Relaxed structures: Mg2Rh5GaB2

In Mg2Rh5GaB2, one B atom in 8 was replaced by C, Al or Cl. All runs used one cell of 40 atoms, in which the atoms and the lattice relaxed.

Mg2Rh5GaB2 (P4/mbm), relaxed in HISS:
{"group": "P4/mbm", "cell": {"a": 9.276, "c": 2.888}, "sites": [["B", "4g", 0.1259, 0.3741, 0], ["Ga", "2a", 0, 0, 0], ["Mg", "4g", 0.1755, 0.6755, 0], ["Rh", "2c", 0, 0.5, 0.5], ["Rh", "8j", 0.072, 0.2153, 0.5]]}

C substituting for B in Mg2Rh5GaB2 (P4/mbm), 1 in 8, relaxed in r2SCAN:
{"group": "Amm2", "cell": {"a": 5.806, "b": 13.212, "c": 13.196}, "sites": [["B", "2a", 0, 0, 0.1275], ["B", "2b", 0.5, 0, 0.1244], ["B", "2b", 0.5, 0, 0.8744], ["B", "4d", 0, 0.1263, 0.4998], ["B", "4e", 0.5, 0.1268, 0.4996], ["C", "2a", 0, 0, 0.8731], ["Ga", "4d", 0, 0.2494, 0.2496], ["Ga", "4e", 0.5, 0.2492, 0.7504], ["Mg", "2a", 0, 0, 0.3238], ["Mg", "2a", 0, 0, 0.6733], ["Mg", "2b", 0.5, 0, 0.3234], ["Mg", "2b", 0.5, 0, 0.6755], ["Mg", "4d", 0, 0.1779, 0.0037], ["Mg", "4e", 0.5, 0.1754, 0.0005], ["Rh", "4c", 0.246, 0, 0.9986], ["Rh", "4c", 0.2505, 0, 0.499], ["Rh", "8f", 0.2461, 0.105, 0.8222], ["Rh", "8f", 0.2498, 0.1784, 0.3932], ["Rh", "8f", 0.2504, 0.1768, 0.6073], ["Rh", "8f", 0.2508, 0.1068, 0.1778]]}

C substituting for B in Mg2Rh5GaB2 (P4/mbm), 1 in 8, relaxed in PBEsol:
{"group": "Amm2", "cell": {"a": 5.777, "b": 13.174, "c": 13.16}, "sites": [["B", "2a", 0, 0, 0.1275], ["B", "2b", 0.5, 0, 0.1243], ["B", "2b", 0.5, 0, 0.8747], ["B", "4d", 0, 0.1261, 0.4998], ["B", "4e", 0.5, 0.1265, 0.4997], ["C", "2a", 0, 0, 0.8737], ["Ga", "4d", 0, 0.2495, 0.2496], ["Ga", "4e", 0.5, 0.249, 0.7505], ["Mg", "2a", 0, 0, 0.3236], ["Mg", "2a", 0, 0, 0.6735], ["Mg", "2b", 0.5, 0, 0.3233], ["Mg", "2b", 0.5, 0, 0.6757], ["Mg", "4d", 0, 0.178, 0.0032], ["Mg", "4e", 0.5, 0.1755, 0.0003], ["Rh", "4c", 0.2453, 0, 0.9986], ["Rh", "4c", 0.2505, 0, 0.499], ["Rh", "8f", 0.2457, 0.1051, 0.8225], ["Rh", "8f", 0.2499, 0.1782, 0.3929], ["Rh", "8f", 0.2504, 0.1767, 0.6075], ["Rh", "8f", 0.2509, 0.1071, 0.1776]]}

C substituting for B in Mg2Rh5GaB2 (P4/mbm), 1 in 8, relaxed in HSE06:
{"group": "Amm2", "cell": {"a": 5.776, "b": 13.181, "c": 13.166}, "sites": [["B", "2a", 0, 0, 0.1273], ["B", "2b", 0.5, 0, 0.1242], ["B", "2b", 0.5, 0, 0.8746], ["B", "4d", 0, 0.126, 0.4998], ["B", "4e", 0.5, 0.1265, 0.4996], ["C", "2a", 0, 0, 0.8738], ["Ga", "4d", 0, 0.2494, 0.2496], ["Ga", "4e", 0.5, 0.249, 0.7504], ["Mg", "2a", 0, 0, 0.3238], ["Mg", "2a", 0, 0, 0.6733], ["Mg", "2b", 0.5, 0, 0.3234], ["Mg", "2b", 0.5, 0, 0.6754], ["Mg", "4d", 0, 0.1776, 0.0035], ["Mg", "4e", 0.5, 0.1754, 0.0007], ["Rh", "4c", 0.246, 0, 0.9985], ["Rh", "4c", 0.2505, 0, 0.499], ["Rh", "8f", 0.2458, 0.1046, 0.8223], ["Rh", "8f", 0.2498, 0.1784, 0.3935], ["Rh", "8f", 0.2503, 0.1767, 0.607], ["Rh", "8f", 0.2507, 0.1066, 0.1778]]}

C substituting for B in Mg2Rh5GaB2 (P4/mbm), 1 in 8, relaxed in HISS:
{"group": "Amm2", "cell": {"a": 5.762, "b": 13.124, "c": 13.109}, "sites": [["B", "2a", 0, 0, 0.1275], ["B", "2b", 0.5, 0, 0.1242], ["B", "2b", 0.5, 0, 0.8745], ["B", "4d", 0, 0.1254, 0.4997], ["B", "4e", 0.5, 0.1259, 0.4996], ["C", "2a", 0, 0, 0.8735], ["Ga", "4d", 0, 0.2494, 0.2496], ["Ga", "4e", 0.5, 0.249, 0.7504], ["Mg", "2a", 0, 0, 0.3241], ["Mg", "2a", 0, 0, 0.673], ["Mg", "2b", 0.5, 0, 0.3236], ["Mg", "2b", 0.5, 0, 0.675], ["Mg", "4d", 0, 0.1777, 0.0035], ["Mg", "4e", 0.5, 0.1755, 0.0008], ["Rh", "4c", 0.2461, 0, 0.9984], ["Rh", "4c", 0.2504, 0, 0.4989], ["Rh", "8f", 0.2458, 0.1045, 0.8223], ["Rh", "8f", 0.2498, 0.179, 0.3936], ["Rh", "8f", 0.2503, 0.1773, 0.6069], ["Rh", "8f", 0.2506, 0.1066, 0.1779]]}

Al substituting for B in Mg2Rh5GaB2 (P4/mbm), 1 in 8, relaxed in r2SCAN:
{"group": "Amm2", "cell": {"a": 5.883, "b": 13.283, "c": 13.267}, "sites": [["Al", "2a", 0, 0, 0.8745], ["B", "2a", 0, 0, 0.1259], ["B", "2b", 0.5, 0, 0.1337], ["B", "2b", 0.5, 0, 0.8728], ["B", "4d", 0, 0.127, 0.4997], ["B", "4e", 0.5, 0.1266, 0.5001], ["Ga", "4d", 0, 0.2499, 0.2501], ["Ga", "4e", 0.5, 0.2441, 0.2469], ["Mg", "2a", 0, 0, 0.3257], ["Mg", "2a", 0, 0, 0.6707], ["Mg", "2b", 0.5, 0, 0.326], ["Mg", "2b", 0.5, 0, 0.6736], ["Mg", "4d", 0, 0.1763, 0.001], ["Mg", "4e", 0.5, 0.1785, 0.0008], ["Rh", "4c", 0.2503, 0, 0.5002], ["Rh", "4c", 0.2668, 0, 0.0053], ["Rh", "8f", 0.2472, 0.1059, 0.1797], ["Rh", "8f", 0.2497, 0.1764, 0.3934], ["Rh", "8f", 0.2497, 0.1782, 0.6059], ["Rh", "8f", 0.2674, 0.1141, 0.8183]]}

Al substituting for B in Mg2Rh5GaB2 (P4/mbm), 1 in 8, relaxed in PBEsol:
{"group": "Amm2", "cell": {"a": 5.859, "b": 13.247, "c": 13.223}, "sites": [["Al", "2a", 0, 0, 0.8744], ["B", "2a", 0, 0, 0.125], ["B", "2b", 0.5, 0, 0.1336], ["B", "2b", 0.5, 0, 0.8728], ["B", "4d", 0, 0.1266, 0.4997], ["B", "4e", 0.5, 0.1263, 0.5001], ["Ga", "4d", 0, 0.2499, 0.2501], ["Ga", "4e", 0.5, 0.2438, 0.2467], ["Mg", "2a", 0, 0, 0.3255], ["Mg", "2a", 0, 0, 0.6709], ["Mg", "2b", 0.5, 0, 0.3258], ["Mg", "2b", 0.5, 0, 0.6738], ["Mg", "4d", 0, 0.1765, 0.001], ["Mg", "4e", 0.5, 0.1787, 0.0011], ["Rh", "4c", 0.2504, 0, 0.5001], ["Rh", "4c", 0.2676, 0, 0.0053], ["Rh", "8f", 0.2468, 0.1061, 0.1795], ["Rh", "8f", 0.2496, 0.1763, 0.3932], ["Rh", "8f", 0.2496, 0.1778, 0.6062], ["Rh", "8f", 0.2681, 0.1146, 0.8185]]}

Al substituting for B in Mg2Rh5GaB2 (P4/mbm), 1 in 8, relaxed in HSE06:
{"group": "Amm2", "cell": {"a": 5.853, "b": 13.255, "c": 13.243}, "sites": [["Al", "2a", 0, 0, 0.8744], ["B", "2a", 0, 0, 0.126], ["B", "2b", 0.5, 0, 0.1329], ["B", "2b", 0.5, 0, 0.8731], ["B", "4d", 0, 0.1267, 0.4997], ["B", "4e", 0.5, 0.1263, 0.5002], ["Ga", "4d", 0, 0.2499, 0.2501], ["Ga", "4e", 0.5, 0.2442, 0.247], ["Mg", "2a", 0, 0, 0.3257], ["Mg", "2a", 0, 0, 0.6704], ["Mg", "2b", 0.5, 0, 0.3261], ["Mg", "2b", 0.5, 0, 0.6736], ["Mg", "4d", 0, 0.1767, 0.0015], ["Mg", "4e", 0.5, 0.1781, 0.0004], ["Rh", "4c", 0.2502, 0, 0.5002], ["Rh", "4c", 0.2658, 0, 0.0052], ["Rh", "8f", 0.2477, 0.1056, 0.1796], ["Rh", "8f", 0.2498, 0.1763, 0.3937], ["Rh", "8f", 0.25, 0.1782, 0.6056], ["Rh", "8f", 0.267, 0.1136, 0.8183]]}

Al substituting for B in Mg2Rh5GaB2 (P4/mbm), 1 in 8, relaxed in HISS:
{"group": "Amm2", "cell": {"a": 5.837, "b": 13.197, "c": 13.19}, "sites": [["Al", "2a", 0, 0, 0.8743], ["B", "2a", 0, 0, 0.1258], ["B", "2b", 0.5, 0, 0.1325], ["B", "2b", 0.5, 0, 0.8733], ["B", "4d", 0, 0.1262, 0.4996], ["B", "4e", 0.5, 0.1259, 0.5001], ["Ga", "4d", 0, 0.2499, 0.25], ["Ga", "4e", 0.5, 0.2443, 0.247], ["Mg", "2a", 0, 0, 0.3259], ["Mg", "2a", 0, 0, 0.6701], ["Mg", "2b", 0.5, 0, 0.3264], ["Mg", "2b", 0.5, 0, 0.6735], ["Mg", "4d", 0, 0.1767, 0.0019], ["Mg", "4e", 0.5, 0.1779, 0.0002], ["Rh", "4c", 0.2502, 0, 0.5002], ["Rh", "4c", 0.265, 0, 0.0052], ["Rh", "8f", 0.2479, 0.1055, 0.18], ["Rh", "8f", 0.2499, 0.1769, 0.3937], ["Rh", "8f", 0.2501, 0.1787, 0.6055], ["Rh", "8f", 0.2665, 0.1134, 0.8181]]}

Cl substituting for B in Mg2Rh5GaB2 (P4/mbm), 1 in 8, relaxed in r2SCAN:
{"group": "Amm2", "cell": {"a": 5.932, "b": 13.258, "c": 13.221}, "sites": [["B", "2a", 0, 0, 0.1306], ["B", "2b", 0.5, 0, 0.1271], ["B", "2b", 0.5, 0, 0.8742], ["B", "4d", 0, 0.1259, 0.4992], ["B", "4e", 0.5, 0.126, 0.4993], ["Cl", "2a", 0, 0, 0.8723], ["Ga", "4d", 0, 0.2482, 0.2489], ["Ga", "4e", 0.5, 0.2464, 0.2481], ["Mg", "2a", 0, 0, 0.3253], ["Mg", "2a", 0, 0, 0.6653], ["Mg", "2b", 0.5, 0, 0.3239], ["Mg", "2b", 0.5, 0, 0.6695], ["Mg", "4d", 0, 0.1805, 0.0097], ["Mg", "4e", 0.5, 0.18, 0.004], ["Rh", "4c", 0.2511, 0, 0.4973], ["Rh", "4c", 0.2686, 0, 0.0021], ["Rh", "8f", 0.2485, 0.1784, 0.3938], ["Rh", "8f", 0.2486, 0.1062, 0.1789], ["Rh", "8f", 0.2501, 0.1759, 0.607], ["Rh", "8f", 0.2709, 0.1106, 0.819]]}

Cl substituting for B in Mg2Rh5GaB2 (P4/mbm), 1 in 8, relaxed in PBEsol:
{"group": "Amm2", "cell": {"a": 5.894, "b": 13.217, "c": 13.18}, "sites": [["B", "2a", 0, 0, 0.13], ["B", "2b", 0.5, 0, 0.1276], ["B", "2b", 0.5, 0, 0.8747], ["B", "4d", 0, 0.1256, 0.4993], ["B", "4e", 0.5, 0.1258, 0.4994], ["Cl", "2a", 0, 0, 0.8729], ["Ga", "4d", 0, 0.2483, 0.249], ["Ga", "4e", 0.5, 0.2464, 0.2481], ["Mg", "2a", 0, 0, 0.3251], ["Mg", "2a", 0, 0, 0.6661], ["Mg", "2b", 0.5, 0, 0.324], ["Mg", "2b", 0.5, 0, 0.6701], ["Mg", "4d", 0, 0.1802, 0.0083], ["Mg", "4e", 0.5, 0.1797, 0.0036], ["Rh", "4c", 0.251, 0, 0.4974], ["Rh", "4c", 0.2664, 0, 0.0021], ["Rh", "8f", 0.2487, 0.1064, 0.1787], ["Rh", "8f", 0.2488, 0.1782, 0.3934], ["Rh", "8f", 0.2502, 0.1759, 0.6072], ["Rh", "8f", 0.2688, 0.1104, 0.8194]]}

Cl substituting for B in Mg2Rh5GaB2 (P4/mbm), 1 in 8, relaxed in HSE06:
{"group": "Amm2", "cell": {"a": 5.881, "b": 13.241, "c": 13.203}, "sites": [["B", "2a", 0, 0, 0.1332], ["B", "2b", 0.5, 0, 0.1266], ["B", "2b", 0.5, 0, 0.874], ["B", "4d", 0, 0.1252, 0.4991], ["B", "4e", 0.5, 0.1252, 0.4992], ["Cl", "2a", 0, 0, 0.8726], ["Ga", "4d", 0, 0.2474, 0.2486], ["Ga", "4e", 0.5, 0.2471, 0.2484], ["Mg", "2a", 0, 0, 0.3259], ["Mg", "2a", 0, 0, 0.6645], ["Mg", "2b", 0.5, 0, 0.3241], ["Mg", "2b", 0.5, 0, 0.6695], ["Mg", "4d", 0, 0.1814, 0.0097], ["Mg", "4e", 0.5, 0.1799, 0.0037], ["Rh", "4c", 0.251, 0, 0.4974], ["Rh", "4c", 0.2655, 0, 0.0013], ["Rh", "8f", 0.2489, 0.1788, 0.3941], ["Rh", "8f", 0.2493, 0.106, 0.1784], ["Rh", "8f", 0.2504, 0.176, 0.6067], ["Rh", "8f", 0.2672, 0.1093, 0.8195]]}

Cl substituting for B in Mg2Rh5GaB2 (P4/mbm), 1 in 8, relaxed in HISS:
{"group": "Amm2", "cell": {"a": 5.863, "b": 13.194, "c": 13.158}, "sites": [["B", "2a", 0, 0, 0.1339], ["B", "2b", 0.5, 0, 0.1266], ["B", "2b", 0.5, 0, 0.8739], ["B", "4d", 0, 0.1251, 0.499], ["B", "4e", 0.5, 0.1251, 0.4991], ["Cl", "2a", 0, 0, 0.8723], ["Ga", "4d", 0, 0.2473, 0.2486], ["Ga", "4e", 0.5, 0.2473, 0.2485], ["Mg", "2a", 0, 0, 0.3261], ["Mg", "2a", 0, 0, 0.6639], ["Mg", "2b", 0.5, 0, 0.3241], ["Mg", "2b", 0.5, 0, 0.6691], ["Mg", "4d", 0, 0.1818, 0.0104], ["Mg", "4e", 0.5, 0.18, 0.0039], ["Rh", "4c", 0.251, 0, 0.4973], ["Rh", "4c", 0.2651, 0, 0.0012], ["Rh", "8f", 0.2489, 0.1791, 0.3941], ["Rh", "8f", 0.2494, 0.1061, 0.1786], ["Rh", "8f", 0.2505, 0.1762, 0.6067], ["Rh", "8f", 0.2671, 0.1088, 0.8192]]}
